Relaxed crystal structures

SnGe2As4 (I-4), relaxed in r2SCAN+rVV10:
{"group": "I-4", "cell": {"a": 5.606, "c": 10.981}, "sites": [["Sn", "2a", 0, 0, 0], ["Ge", "2b", 0, 0, 0.5], ["Ge", "2c", 0, 0.5, 0.25], ["As", "8g", 0.2889, 0.2401, 0.1444]]}

Ge13As4Te2 (Fd-3m), relaxed in r2SCAN+rVV10:
{"group": "Fd-3m", "origin": 2, "cell": {"a": 15.456}, "sites": [["Ge", "8a", 0.125, 0.125, 0.125], ["As", "32e", 0.2181, 0.2181, 0.2181], ["Ge", "96g", 0.1818, 0.1818, 0.3708], ["Te", "16c", 0, 0, 0]]}

SnGeAs (R-3m), relaxed in r2SCAN+rVV10:
{"group": "R-3m", "cell": {"a": 4.149, "c": 31.162}, "sites": [["Sn", "6c", 0, 0, 0.1308], ["Ge", "6c", 0, 0, 0.3449], ["As", "6c", 0, 0, 0.4232]]}

MgGe8Te2 (P-3m1), relaxed in r2SCAN+rVV10:
{"group": "P-3m1", "cell": {"a": 4.101, "c": 18.713}, "sites": [["Mg", "1a", 0, 0, 0], ["Te", "2d", "1/3", "2/3", 0.0834], ["Ge", "2d", "1/3", "2/3", 0.221], ["Ge", "2d", "2/3", "1/3", 0.2615], ["Ge", "2d", "2/3", "1/3", 0.3928], ["Ge", "2c", 0, 0, 0.4344]]}

RuGe8Te2 (P-3m1), relaxed in r2SCAN:
{"group": "P-3m1", "cell": {"a": 4.055, "c": 18.366}, "sites": [["Ru", "1a", 0, 0, 0], ["Te", "2d", "1/3", "2/3", 0.0681], ["Ge", "2d", "1/3", "2/3", 0.2118], ["Ge", "2d", "2/3", "1/3", 0.2549], ["Ge", "2d", "2/3", "1/3", 0.3892], ["Ge", "2c", 0, 0, 0.433]]}

SnGe5As2 (R3m), relaxed in r2SCAN+rVV10:
{"group": "R3m", "cell": {"a": 4.023, "c": 40.671}, "sites": [["As", "3a", 0, 0, 0], ["Ge", "3a", 0, 0, 0.3584], ["Ge", "3a", 0, 0, 0.4187], ["Ge", "3a", 0, 0, 0.7719], ["Ge", "3a", 0, 0, 0.8323], ["Ge", "3a", 0, 0, 0.1852], ["As", "3a", 0, 0, 0.245], ["Sn", "3a", 0, 0, 0.6109]]}

RuGe20Te2 (P-3m1), relaxed in r2SCAN+rVV10:
{"group": "P-3m1", "cell": {"a": 4.017, "c": 37.909}, "sites": [["Ru", "1a", 0, 0, 0], ["Te", "2d", "1/3", "2/3", 0.0332], ["Ge", "2d", "1/3", "2/3", 0.1026], ["Ge", "2d", "2/3", "1/3", 0.1236], ["Ge", "2d", "2/3", "1/3", 0.1884], ["Ge", "2c", 0, 0, 0.2098], ["Ge", "2c", 0, 0, 0.2744], ["Ge", "2d", "1/3", "2/3", 0.2958], ["Ge", "2d", "1/3", "2/3", 0.3604], ["Ge", "2d", "2/3", "1/3", 0.3817], ["Ge", "2d", "2/3", "1/3", 0.4464], ["Ge", "2c", 0, 0, 0.4677]]}

RuGe20Te2 (P-3m1), relaxed in r2SCANh:
{"group": "P-3m1", "cell": {"a": 4.022, "c": 37.897}, "sites": [["Ru", "1a", 0, 0, 0], ["Te", "2d", "1/3", "2/3", 0.0331], ["Ge", "2d", "1/3", "2/3", 0.1023], ["Ge", "2d", "2/3", "1/3", 0.1233], ["Ge", "2d", "2/3", "1/3", 0.1882], ["Ge", "2c", 0, 0, 0.2095], ["Ge", "2c", 0, 0, 0.2742], ["Ge", "2d", "1/3", "2/3", 0.2956], ["Ge", "2d", "1/3", "2/3", 0.3603], ["Ge", "2d", "2/3", "1/3", 0.3816], ["Ge", "2d", "2/3", "1/3", 0.4463], ["Ge", "2c", 0, 0, 0.4677]]}

OsGe20Te2 (P-3m1), relaxed in r2SCAN+rVV10:
{"group": "P-3m1", "cell": {"a": 4.022, "c": 37.889}, "sites": [["Os", "1a", 0, 0, 0], ["Te", "2d", "1/3", "2/3", 0.033], ["Ge", "2d", "1/3", "2/3", 0.1027], ["Ge", "2d", "2/3", "1/3", 0.1237], ["Ge", "2d", "2/3", "1/3", 0.1886], ["Ge", "2c", 0, 0, 0.2099], ["Ge", "2c", 0, 0, 0.2745], ["Ge", "2d", "1/3", "2/3", 0.2958], ["Ge", "2d", "1/3", "2/3", 0.3605], ["Ge", "2d", "2/3", "1/3", 0.3817], ["Ge", "2d", "2/3", "1/3", 0.4464], ["Ge", "2c", 0, 0, 0.4677]]}

SnGe2As3 (C2/m), relaxed in r2SCAN+rVV10:
{"group": "C2/m", "cell": {"a": 16.191, "b": 3.873, "c": 9.811, "beta": 99.48}, "sites": [["Sn", "4i", 0.0737, 0, 0.098], ["Ge", "4i", 0.6309, 0, 0.4289], ["Ge", "4i", 0.7454, 0, 0.2912], ["As", "4i", 0.0388, 0, 0.3532], ["As", "4i", 0.6738, 0, 0.0511], ["As", "4i", 0.6579, 0, 0.6823]]}

SnGe3As4 (P-6m2), relaxed in r2SCAN+rVV10:
{"group": "P-6m2", "cell": {"a": 3.829, "c": 32.095}, "sites": [["Sn", "2h", "1/3", "2/3", 0.0441], ["As", "2i", "2/3", "1/3", 0.0852], ["As", "2h", "1/3", "2/3", 0.183], ["Ge", "2i", "2/3", "1/3", 0.2173], ["Ge", "2i", "2/3", "1/3", 0.2939], ["As", "2h", "1/3", "2/3", 0.3282], ["As", "2i", "2/3", "1/3", 0.4274], ["Ge", "2h", "1/3", "2/3", 0.4617]]}

SnGeAs2 (C2/m), relaxed in r2SCAN+rVV10:
{"group": "C2/m", "cell": {"a": 23.088, "b": 3.926, "c": 16.198, "beta": 123.16}, "sites": [["Ge", "4i", 0.0469, 0, 0.9803], ["Ge", "4i", 0.7125, 0, 0.0826], ["Ge", "4i", 0.6443, 0, 0.903], ["As", "4i", 0.1696, 0, 0.1307], ["As", "4i", 0.5264, 0, 0.8706], ["As", "4i", 0.841, 0, 0.1793], ["Sn", "4i", 0.5449, 0, 0.4691], ["Sn", "4i", 0.216, 0, 0.5932], ["Sn", "4i", 0.1396, 0, 0.3828], ["As", "4i", 0.6649, 0, 0.641], ["As", "4i", 0.0138, 0, 0.3444], ["As", "4i", 0.3507, 0, 0.7152]]}
